Relaxed crystal structures

SnSi23O48 (Cmmm), relaxed in r2SCAN0:
{"group": "Cmmm", "cell": {"a": 11.849, "b": 11.796, "c": 8.026}, "sites": [["Sn", "2a", 0, 0, 0], ["Si", "4k", 0, 0, 0.3401], ["Si", "2b", 0.5, 0, 0], ["Si", "4l", 0, 0.5, 0.3343], ["Si", "4e", 0.25, 0.25, 0], ["Si", "8m", 0.25, 0.25, 0.3341], ["Si", "8o", 0.2551, 0, 0.1684], ["Si", "4h", 0.2496, 0, 0.5], ["Si", "8n", 0, 0.2526, 0.17], ["Si", "4j", 0, 0.2521, 0.5], ["O", "4g", 0.166, 0, 0], ["O", "8o", 0.1552, 0, 0.3334], ["O", "4g", 0.3523, 0, 0], ["O", "8o", 0.3483, 0, 0.3345], ["O", "8p", 0.0961, 0.2477, 0], ["O", "16r", 0.0975, 0.2535, 0.3356], ["O", "8n", 0, 0.1038, 0.1886], ["O", "4j", 0, 0.0973, 0.5], ["O", "8n", 0, 0.4032, 0.1675], ["O", "4j", 0, 0.404, 0.5], ["O", "16r", 0.2513, 0.1533, 0.1671], ["O", "8q", 0.2489, 0.1529, 0.5]]}

PtSi23O48 (Cmmm), relaxed in r2SCAN0:
{"group": "Cmmm", "cell": {"a": 11.81, "b": 11.786, "c": 8.017}, "sites": [["Pt", "2a", 0, 0, 0], ["Si", "4k", 0, 0, 0.3391], ["Si", "2b", 0.5, 0, 0], ["Si", "4l", 0, 0.5, 0.3341], ["Si", "4e", 0.25, 0.25, 0], ["Si", "8m", 0.25, 0.25, 0.3339], ["Si", "8o", 0.2534, 0, 0.1687], ["Si", "4h", 0.2499, 0, 0.5], ["Si", "8n", 0, 0.2521, 0.1687], ["Si", "4j", 0, 0.2518, 0.5], ["O", "4g", 0.1629, 0, 0], ["O", "8o", 0.1548, 0, 0.3337], ["O", "4g", 0.3501, 0, 0], ["O", "8o", 0.3482, 0, 0.3342], ["O", "8p", 0.0963, 0.2482, 0], ["O", "16r", 0.0973, 0.2527, 0.335], ["O", "8n", 0, 0.1025, 0.1865], ["O", "4j", 0, 0.0973, 0.5], ["O", "8n", 0, 0.4032, 0.1669], ["O", "4j", 0, 0.4037, 0.5], ["O", "16r", 0.251, 0.1532, 0.1671], ["O", "8q", 0.2492, 0.1529, 0.5]]}

SnSi23O48 (Cmmm), relaxed in r2SCAN:
{"group": "Cmmm", "cell": {"a": 11.938, "b": 11.884, "c": 8.082}, "sites": [["Sn", "2a", 0, 0, 0], ["Si", "4k", 0, 0, 0.3402], ["Si", "2b", 0.5, 0, 0], ["Si", "4l", 0, 0.5, 0.3342], ["Si", "4e", 0.25, 0.25, 0], ["Si", "8m", 0.25, 0.25, 0.3342], ["Si", "8o", 0.2551, 0, 0.1684], ["Si", "4h", 0.2496, 0, 0.5], ["Si", "8n", 0, 0.2526, 0.1699], ["Si", "4j", 0, 0.2523, 0.5], ["O", "4g", 0.1662, 0, 0], ["O", "8o", 0.1554, 0, 0.3334], ["O", "4g", 0.3522, 0, 0], ["O", "8o", 0.3482, 0, 0.3345], ["O", "8p", 0.096, 0.2477, 0], ["O", "16r", 0.0973, 0.2535, 0.3356], ["O", "8n", 0, 0.1037, 0.1888], ["O", "4j", 0, 0.0971, 0.5], ["O", "8n", 0, 0.4033, 0.1675], ["O", "4j", 0, 0.4041, 0.5], ["O", "16r", 0.2513, 0.1535, 0.1671], ["O", "8q", 0.2489, 0.1531, 0.5]]}

IrSi23O47F (Amm2), relaxed in r2SCAN0:
{"group": "Amm2", "cell": {"a": 8.038, "b": 11.75, "c": 11.847}, "sites": [["Ir", "2a", 0, 0, -0.0046], ["Si", "4c", 0.3373, 0, -0.0011], ["Si", "2a", 0, 0, 0.5017], ["Si", "4c", 0.3344, 0, 0.5032], ["Si", "4d", 0, 0.2498, 0.2504], ["Si", "8f", 0.3344, 0.2498, 0.2497], ["Si", "4c", 0.1769, 0, 0.261], ["Si", "4c", 0.1682, 0, 0.7467], ["Si", "2b", 0.5, 0, 0.2496], ["Si", "2b", 0.5, 0, 0.7511], ["Si", "8f", 0.1692, 0.2502, -0.0001], ["Si", "4e", 0.5, 0.2514, 0.0001], ["F", "2a", 0, 0, 0.1641], ["O", "2a", 0, 0, 0.834], ["O", "4c", 0.332, 0, 0.1574], ["O", "4c", 0.3335, 0, 0.8446], ["O", "2a", 0, 0, 0.3486], ["O", "2a", 0, 0, 0.6492], ["O", "4c", 0.3378, 0, 0.3514], ["O", "4c", 0.3336, 0, 0.6527], ["O", "4d", 0, 0.2474, 0.0967], ["O", "4d", 0, 0.2491, 0.9033], ["O", "8f", 0.3354, 0.253, 0.0978], ["O", "8f", 0.3358, 0.2546, 0.902], ["O", "8f", 0.1898, 0.1038, -0.0007], ["O", "4e", 0.5, 0.097, 0.0005], ["O", "8f", 0.1668, 0.4032, 0.0001], ["O", "4e", 0.5, 0.4037, 0.0024], ["O", "8f", 0.1659, 0.1505, 0.2505], ["O", "8f", 0.1673, 0.1546, 0.749], ["O", "4e", 0.5, 0.1522, 0.2489], ["O", "4e", 0.5, 0.153, 0.751]]}

SnSi23O48 (C2/m), relaxed in r2SCAN0:
{"group": "C2/m", "cell": {"a": 13.003, "b": 11.795, "c": 7.981, "beta": 113.61}, "sites": [["Sn", "2a", 0, 0, 0], ["Si", "4i", 0.1727, 0, 0.3418], ["Si", "4i", 0.3359, 0, 0.6678], ["Si", "2b", 0.5, 0, 0], ["Si", "4i", 0.2546, 0, 0.9979], ["Si", "4i", 0.0862, 0, 0.6618], ["Si", "4i", 0.4169, 0, 0.3331], ["Si", "8j", 0.1666, 0.2492, 0.8329], ["Si", "4h", 0, 0.2506, 0.5], ["Si", "8j", 0.0848, 0.2517, 0.1697], ["Si", "4f", 0.25, 0.25, 0.5], ["O", "4i", 0.111, 0, 0.8896], ["O", "4i", 0.2713, 0, 0.2306], ["O", "4i", 0.4362, 0, 0.5649], ["O", "4i", 0.6004, 0, 0.8985], ["O", "4i", 0.7643, 0, 0.2342], ["O", "4i", 0.9352, 0, 0.5644], ["O", "8j", 0.0641, 0.2466, 0.936], ["O", "8j", 0.2328, 0.2534, 0.2704], ["O", "8j", 0.8973, 0.2526, 0.5996], ["O", "8j", 0.0955, 0.1033, 0.189], ["O", "8j", 0.2531, 0.0968, 0.5025], ["O", "8j", 0.4183, 0.097, 0.8344], ["O", "8j", 0.2518, 0.1533, 0.0004], ["O", "8j", 0.083, 0.1531, 0.6654], ["O", "8j", 0.4172, 0.1531, 0.3319]]}

PdSnSi22O48 (C2/m), relaxed in r2SCAN0:
{"group": "C2/m", "cell": {"a": 11.897, "b": 16.161, "c": 8.388, "beta": 135.22}, "sites": [["Sn", "2a", 0, 0, 0], ["Pd", "2c", 0, 0, 0.5], ["Si", "4g", 0, 0.1718, 0], ["Si", "4g", 0, 0.3341, 0], ["Si", "2b", 0, 0.5, 0], ["Si", "4h", 0, 0.1705, 0.5], ["Si", "4h", 0, 0.3337, 0.5], ["Si", "2d", 0, 0.5, 0.5], ["Si", "8j", 0.2563, 0.085, 0.0025], ["Si", "4e", 0.25, 0.25, 0], ["Si", "8j", 0.2543, 0.086, 0.5035], ["Si", "4f", 0.25, 0.25, 0.5], ["O", "4i", 0.1637, 0, -0.0059], ["O", "8j", 0.1563, 0.168, 0.0025], ["O", "8j", 0.1496, 0.3326, -0.0036], ["O", "4i", 0.3502, 0, -0.0034], ["O", "4i", 0.1581, 0, 0.4918], ["O", "8j", 0.1562, 0.1685, 0.5042], ["O", "8j", 0.1489, 0.3322, 0.4946], ["O", "4i", 0.3457, 0, 0.4945], ["O", "8j", 0.104, 0.095, 0.2057], ["O", "8j", 0.0969, 0.252, 0.1933], ["O", "8j", 0.0964, 0.4166, 0.1941], ["O", "8j", 0.1026, 0.0928, 0.702], ["O", "8j", 0.0971, 0.2515, 0.6938], ["O", "8j", 0.0955, 0.4168, 0.6935]]}

PtSnSi22O48 (C2/m), relaxed in r2SCAN0:
{"group": "C2/m", "cell": {"a": 11.905, "b": 16.182, "c": 8.393, "beta": 135.24}, "sites": [["Sn", "2a", 0, 0, 0], ["Pt", "2c", 0, 0, 0.5], ["Si", "4g", 0, 0.1719, 0], ["Si", "4g", 0, 0.334, 0], ["Si", "2b", 0, 0.5, 0], ["Si", "4h", 0, 0.1713, 0.5], ["Si", "4h", 0, 0.3339, 0.5], ["Si", "2d", 0, 0.5, 0.5], ["Si", "8j", 0.2563, 0.0852, 0.0026], ["Si", "4e", 0.25, 0.25, 0], ["Si", "8j", 0.2549, 0.0861, 0.5035], ["Si", "4f", 0.25, 0.25, 0.5], ["O", "4i", 0.1633, 0, -0.0068], ["O", "8j", 0.1564, 0.1682, 0.0029], ["O", "8j", 0.1493, 0.3325, -0.0041], ["O", "4i", 0.3498, 0, -0.004], ["O", "4i", 0.1593, 0, 0.4916], ["O", "8j", 0.1564, 0.1686, 0.5041], ["O", "8j", 0.1487, 0.3322, 0.4946], ["O", "4i", 0.3464, 0, 0.4946], ["O", "8j", 0.1041, 0.095, 0.2056], ["O", "8j", 0.0969, 0.2519, 0.1934], ["O", "8j", 0.0963, 0.4165, 0.1941], ["O", "8j", 0.1029, 0.0939, 0.7028], ["O", "8j", 0.0971, 0.2518, 0.6937], ["O", "8j", 0.0956, 0.4168, 0.6936]]}

HfSi23O48 (C2/m), relaxed in r2SCAN0:
{"group": "C2/m", "cell": {"a": 13.029, "b": 11.795, "c": 7.995, "beta": 113.62}, "sites": [["Hf", "2a", 0, 0, 0], ["Si", "4i", 0.1736, 0, 0.3429], ["Si", "4i", 0.3365, 0, 0.6679], ["Si", "2b", 0.5, 0, 0], ["Si", "4i", 0.2554, 0, 0.9971], ["Si", "4i", 0.087, 0, 0.6611], ["Si", "4i", 0.4169, 0, 0.333], ["Si", "8j", 0.1667, 0.249, 0.8327], ["Si", "4h", 0, 0.2506, 0.5], ["Si", "8j", 0.0852, 0.2518, 0.1705], ["Si", "4f", 0.25, 0.25, 0.5], ["O", "4i", 0.1124, 0, 0.8884], ["O", "4i", 0.2719, 0, 0.2305], ["O", "4i", 0.4365, 0, 0.565], ["O", "4i", 0.6001, 0, 0.8987], ["O", "4i", 0.7632, 0, 0.2348], ["O", "4i", 0.935, 0, 0.5642], ["O", "8j", 0.0639, 0.2456, 0.9362], ["O", "8j", 0.233, 0.2541, 0.2706], ["O", "8j", 0.8972, 0.2529, 0.5992], ["O", "8j", 0.0977, 0.1039, 0.1928], ["O", "8j", 0.2539, 0.0968, 0.503], ["O", "8j", 0.4188, 0.0972, 0.8346], ["O", "8j", 0.2521, 0.1534, 0.0005], ["O", "8j", 0.083, 0.153, 0.6654], ["O", "8j", 0.4172, 0.1533, 0.3316]]}

IrSbSi22O48 (C2/m), relaxed in r2SCAN0:
{"group": "C2/m", "cell": {"a": 11.896, "b": 16.168, "c": 8.392, "beta": 135.18}, "sites": [["Ir", "2a", 0, 0, 0], ["Sb", "2c", 0, 0, 0.5], ["Si", "4g", 0, 0.1698, 0], ["Si", "4g", 0, 0.3338, 0], ["Si", "2b", 0, 0.5, 0], ["Si", "4h", 0, 0.1728, 0.5], ["Si", "4h", 0, 0.3339, 0.5], ["Si", "2d", 0, 0.5, 0.5], ["Si", "8j", 0.2574, 0.085, 0.0086], ["Si", "4e", 0.25, 0.25, 0], ["Si", "8j", 0.2543, 0.0861, 0.4985], ["Si", "4f", 0.25, 0.25, 0.5], ["O", "4i", 0.1626, 0, -0.0077], ["O", "8j", 0.1567, 0.1679, 0.0026], ["O", "8j", 0.1501, 0.3329, -0.0036], ["O", "4i", 0.3492, 0, -0.0037], ["O", "4i", 0.1599, 0, 0.4946], ["O", "8j", 0.1559, 0.1686, 0.5047], ["O", "8j", 0.148, 0.3318, 0.4941], ["O", "4i", 0.3479, 0, 0.4962], ["O", "8j", 0.1046, 0.0954, 0.2071], ["O", "8j", 0.0968, 0.2518, 0.1932], ["O", "8j", 0.0968, 0.4166, 0.1949], ["O", "8j", 0.1024, 0.0923, 0.7015], ["O", "8j", 0.0972, 0.2517, 0.6939], ["O", "8j", 0.0952, 0.4166, 0.6923]]}

PtSi15O32 (C2/m), relaxed in r2SCAN0:
{"group": "C2/m", "cell": {"a": 8.358, "b": 10.728, "c": 8.363, "beta": 89.82}, "sites": [["Pt", "2a", 0, 0, 0], ["Si", "4g", 0, 0.2554, 0], ["Si", "2b", 0, 0.5, 0], ["Si", "2c", 0, 0, 0.5], ["Si", "4h", 0, 0.2498, 0.5], ["Si", "2d", 0, 0.5, 0.5], ["Si", "8j", 0.2523, 0.126, 0.2546], ["Si", "8j", 0.252, 0.1261, 0.7482], ["O", "4i", 0.1618, 0, 0.1638], ["O", "8j", 0.1517, 0.2492, 0.1572], ["O", "4i", 0.6559, 0, 0.152], ["O", "4i", 0.1516, 0, 0.656], ["O", "8j", 0.1536, 0.2508, 0.6492], ["O", "4i", 0.6507, 0, 0.6493], ["O", "8j", 0.8968, 0.1401, 0.1014], ["O", "8j", 0.9041, 0.377, 0.0979], ["O", "8j", 0.9025, 0.1248, 0.595], ["O", "8j", 0.9034, 0.3752, 0.5972]]}

PtSi15O32 (C2/m), relaxed in PBEsol:
{"group": "C2/m", "cell": {"a": 8.435, "b": 10.84, "c": 8.443, "beta": 89.84}, "sites": [["Pt", "2a", 0, 0, 0], ["Si", "4g", 0, 0.2553, 0], ["Si", "2b", 0, 0.5, 0], ["Si", "2c", 0, 0, 0.5], ["Si", "4h", 0, 0.2498, 0.5], ["Si", "2d", 0, 0.5, 0.5], ["Si", "8j", 0.2521, 0.1261, 0.2545], ["Si", "8j", 0.2519, 0.1259, 0.7482], ["O", "4i", 0.1616, 0, 0.1638], ["O", "8j", 0.1518, 0.2492, 0.1575], ["O", "4i", 0.6559, 0, 0.1522], ["O", "4i", 0.1516, 0, 0.6562], ["O", "8j", 0.1537, 0.2507, 0.6493], ["O", "4i", 0.6511, 0, 0.6498], ["O", "8j", 0.8967, 0.1401, 0.1012], ["O", "8j", 0.9041, 0.3769, 0.0978], ["O", "8j", 0.9026, 0.1248, 0.5949], ["O", "8j", 0.9035, 0.3752, 0.5969]]}

OsSi23O48 (C2/m), relaxed in r2SCAN0:
{"group": "C2/m", "cell": {"a": 12.974, "b": 11.778, "c": 7.969, "beta": 113.49}, "sites": [["Os", "2a", 0, 0, 0], ["Si", "4i", 0.1721, 0, 0.3412], ["Si", "4i", 0.3354, 0, 0.6683], ["Si", "2b", 0.5, 0, 0], ["Si", "4i", 0.2543, 0, 0.9995], ["Si", "4i", 0.0853, 0, 0.6622], ["Si", "4i", 0.4171, 0, 0.3335], ["Si", "8j", 0.1665, 0.2493, 0.833], ["Si", "4h", 0, 0.2504, 0.5], ["Si", "8j", 0.0845, 0.2511, 0.1688], ["Si", "4f", 0.25, 0.25, 0.5], ["O", "4i", 0.1086, 0, 0.8921], ["O", "4i", 0.2712, 0, 0.2312], ["O", "4i", 0.4361, 0, 0.5651], ["O", "4i", 0.6004, 0, 0.8982], ["O", "4i", 0.7657, 0, 0.2327], ["O", "4i", 0.9351, 0, 0.5642], ["O", "8j", 0.0642, 0.2473, 0.9358], ["O", "8j", 0.2327, 0.2527, 0.2701], ["O", "8j", 0.8974, 0.2521, 0.5998], ["O", "8j", 0.0948, 0.1022, 0.1878], ["O", "8j", 0.2528, 0.0969, 0.5032], ["O", "8j", 0.4179, 0.0971, 0.8344], ["O", "8j", 0.2513, 0.1531, 0.0005], ["O", "8j", 0.0829, 0.1528, 0.666], ["O", "8j", 0.4172, 0.1532, 0.3322]]}

PtSi15O32 (C2), relaxed in r2SCAN0:
{"group": "I2", "cell": {"a": 8.133, "b": 10.069, "c": 9, "beta": 89.74}, "sites": [["Pt", "2a", 0, 0.0743, 0], ["Si", "2b", 0.5, 0.0757, 0], ["Si", "2b", 0, 0.0774, 0.5], ["Si", "2a", 0.5, 0.075, 0.5], ["Si", "4c", 0.0002, 0.4242, 0.2494], ["Si", "4c", 0.5022, 0.4231, 0.2442], ["Si", "4c", 0.2514, 0.3269, 0.0019], ["Si", "4c", 0.2462, 0.324, 0.5003], ["Si", "4c", 0.2538, 0.1756, 0.2534], ["Si", "4c", 0.2531, 0.1759, 0.7478], ["O", "4c", 0.143, 0.2022, 0.0953], ["O", "4c", 0.6362, 0.19, 0.0845], ["O", "4c", 0.1349, 0.1919, 0.5836], ["O", "4c", 0.6346, 0.1904, 0.5836], ["O", "4c", 0.1149, 0.0603, 0.3355], ["O", "4c", 0.6137, 0.0598, 0.3359], ["O", "4c", 0.1246, 0.055, 0.8174], ["O", "4c", 0.6144, 0.0597, 0.8342], ["O", "4c", 0.3703, 0.31, 0.1655], ["O", "4c", 0.865, 0.3086, 0.164], ["O", "4c", 0.3645, 0.3095, 0.6648], ["O", "4c", 0.8655, 0.3098, 0.6637], ["O", "4c", 0.3791, 0.4335, 0.4066], ["O", "4c", 0.885, 0.4408, 0.4153], ["O", "4c", 0.3838, 0.4407, 0.9192], ["O", "4c", 0.8843, 0.4423, 0.915]]}

PtSi15O32 (C2/m), relaxed in r2SCAN0:
{"group": "C2/m", "cell": {"a": 8.812, "b": 10.469, "c": 8.188, "beta": 89.5}, "sites": [["Pt", "2a", 0, 0, 0], ["Si", "2c", 0, 0, 0.5], ["Si", "8j", 0.0011, 0.2376, 0.2523], ["Si", "4i", 0.5, 0, 0.2526], ["Si", "8j", 0.2728, 0.1287, 0.0029], ["Si", "8j", 0.2636, 0.1276, 0.5022], ["O", "4i", 0.1729, 0, 0.4059], ["O", "4i", 0.8043, 0, 0.1011], ["O", "4i", 0.6528, 0, 0.3916], ["O", "4i", 0.3534, 0, 0.1107], ["O", "8j", 0.1657, 0.2473, 0.39], ["O", "8j", 0.8385, 0.2434, 0.1104], ["O", "8j", 0.9156, 0.1216, 0.3736], ["O", "8j", 0.9141, 0.371, 0.3576], ["O", "8j", 0.1019, 0.1277, 0.1352], ["O", "8j", 0.0822, 0.3697, 0.1455]]}
